Relaxed surfaces of CaHf4N5 (R-3m)

Miller indices refer to the conventional cell with roughly a = 3.2 Å, c = 40.2 Å. A slab's termination, or an adsorbate's site, needn't be the most stable one. Unless it was free, the lattice is the bulk crystal's, which may come from another functional.

A (1 0 -1 10) slab (5 Ca, 20 Hf and 25 N atoms), relaxed in r2SCAN:
50
Lattice="3.2291 0 0 0 16.3235 0 0 0 24.5075" pbc="T T F"
Ca 1.615 5.117 7.478
N 0 7.093 7.522
N 0 10.173 7.647
N 0 0.144 7.655
N 0 3.234 7.733
Hf 1.615 8.49 7.704
N 0 13.326 7.663
Hf 1.615 1.723 7.845
Hf 1.615 11.763 7.832
Hf 1.615 14.903 7.881
N 1.615 8.59 9.778
Hf 0 3.436 9.935
Ca 0 6.715 9.931
Hf 0 0.171 10.003
N 1.615 1.797 9.972
N 1.615 4.89 10.005
Hf 0 10.122 9.968
N 1.615 11.69 9.972
Hf 0 13.281 10.02
N 1.615 14.891 10.025
Hf 1.615 1.758 12.233
N 0 3.381 12.196
N 0 10.165 12.167
Hf 1.615 11.68 12.222
N 0 0.177 12.254
Hf 1.615 4.997 12.286
N 0 6.512 12.341
Ca 1.615 8.339 12.254
N 0 13.296 12.311
Hf 1.615 14.92 12.274
Hf 0 0.182 14.504
N 1.615 1.786 14.482
Hf 0 3.396 14.488
N 1.615 4.987 14.536
Hf 0 6.555 14.54
N 1.615 11.787 14.503
N 1.615 14.88 14.536
Ca 0 9.962 14.577
Hf 0 13.241 14.572
N 1.615 8.087 14.729
Hf 1.615 1.774 16.627
Hf 1.615 4.914 16.676
Hf 1.615 14.954 16.663
N 0 3.351 16.844
Hf 1.615 8.188 16.804
N 0 13.443 16.775
N 0 0.209 16.853
N 0 6.504 16.86
N 0 9.584 16.986
Ca 1.615 11.56 17.03

A (0001) slab (2 Ca, 8 Hf and 10 N atoms), relaxed in r2SCAN:
20
Lattice="3.2291 0 0 0 5.593 0 0 0 28.4201" pbc="T T F"
Ca 0 0.133 7.611
N 1.615 4.735 9.1
N 0 1.804 9.248
Hf 0 3.693 10.145
Hf 1.615 0.952 10.304
N 1.615 2.824 11.587
N 0 5.566 11.627
Hf 0 1.881 12.946
Hf 1.615 4.656 12.931
N 1.615 0.932 14.21
N 0 3.729 14.21
Hf 1.615 2.801 15.489
Hf 0 5.576 15.474
N 0 1.892 16.793
N 1.615 4.634 16.833
Hf 1.615 0.913 18.116
Hf 0 3.764 18.275
N 0 0.06 19.172
N 1.615 2.722 19.32
Ca 0 1.731 20.809

A (10-17) slab (10 Ca, 40 Hf and 50 N atoms), relaxed in r2SCAN:
100
Lattice="6.4583 0 0 -1.6146 14.9044 0 0 0 27.5913" pbc="T T F"
Ca 0 0.532 7.026
N 1.537 2.151 7.614
N 4.922 2.15 7.615
Hf 3.229 3.321 8.001
Hf 0 3.475 8.078
N 1.626 5.076 8.295
N 4.832 5.076 8.293
Hf 3.231 6.55 8.7
Hf -0.002 6.585 8.714
N 1.615 8.114 8.793
N 4.843 8.118 8.785
Hf 0 9.629 9.237
Hf 3.229 9.622 9.232
N 1.617 11.186 9.268
N 4.842 11.175 9.288
Hf 0.006 12.718 9.63
Hf 3.223 12.717 9.629
N 4.844 14.236 9.687
Ca 1.64 1.143 9.824
Ca 4.819 1.142 9.824
N 1.615 14.168 9.845
N 0 3.113 10.132
N 3.229 3.084 10.08
Hf 1.619 4.565 10.557
Hf 4.839 4.568 10.559
N 0.002 6.129 10.802
N 3.227 6.127 10.796
Hf 1.616 7.7 11.11
Hf 4.843 7.701 11.105
N 3.228 9.285 11.35
N 0.001 9.284 11.353
Hf 1.613 10.863 11.583
Hf 4.845 10.858 11.585
N -0.006 12.46 11.768
N 3.235 12.459 11.768
Hf 1.615 14.08 12.013
Hf 4.844 14.07 12.008
N 1.615 0.596 12.315
N 4.843 0.596 12.314
Ca 0 2.433 12.497
Ca 3.229 2.433 12.502
N 1.615 4.273 12.721
N 4.843 4.271 12.721
Hf 0.001 5.755 13.032
Hf 3.228 5.755 13.031
N 1.614 7.334 13.369
N 4.844 7.339 13.361
Hf 0.001 8.949 13.571
Hf 3.228 8.949 13.57
N 1.616 10.51 13.801
N 4.843 10.516 13.791
Hf -0.001 12.077 14.02
Hf 3.23 12.077 14.022
N 1.614 13.687 14.23
N 4.844 13.692 14.222
Hf 1.613 0.367 14.559
Hf 4.845 0.366 14.56
N -0.001 1.848 14.87
N 3.23 1.85 14.871
Ca 1.615 3.688 15.095
Ca 4.843 3.688 15.089
N -0.001 5.526 15.277
N 3.23 5.526 15.277
Hf 4.844 6.946 15.578
Hf 1.614 6.956 15.583
N 0.006 8.566 15.824
N 3.223 8.567 15.823
Hf 1.613 10.168 16.006
Hf 4.845 10.163 16.009
N -0.001 11.742 16.238
N 3.23 11.741 16.241
Hf 1.616 13.325 16.486
Hf 4.843 13.326 16.481
N -0.002 14.897 16.789
N 3.231 14.899 16.796
Hf -0.005 1.557 17.034
Hf 3.233 1.554 17.032
N 1.615 3.009 17.459
N 4.844 3.037 17.511
N 4.844 6.858 17.747
Ca -0.025 4.979 17.768
Ca 3.254 4.979 17.767
N 1.615 6.79 17.905
Hf -0.006 8.308 17.962
Hf 3.235 8.309 17.963
N 4.842 9.84 18.324
N 1.616 9.851 18.304
Hf 0 11.397 18.354
Hf 3.229 11.404 18.359
N 1.616 12.908 18.806
N 4.843 12.912 18.799
Hf 0.002 14.441 18.877
Hf 3.228 14.476 18.891
N -0.012 1.046 19.296
N 3.241 1.045 19.298
Hf 1.614 2.647 19.513
Hf 4.844 2.801 19.591
N 0.078 3.971 19.977
N 3.151 3.971 19.976
Ca 1.615 5.59 20.566
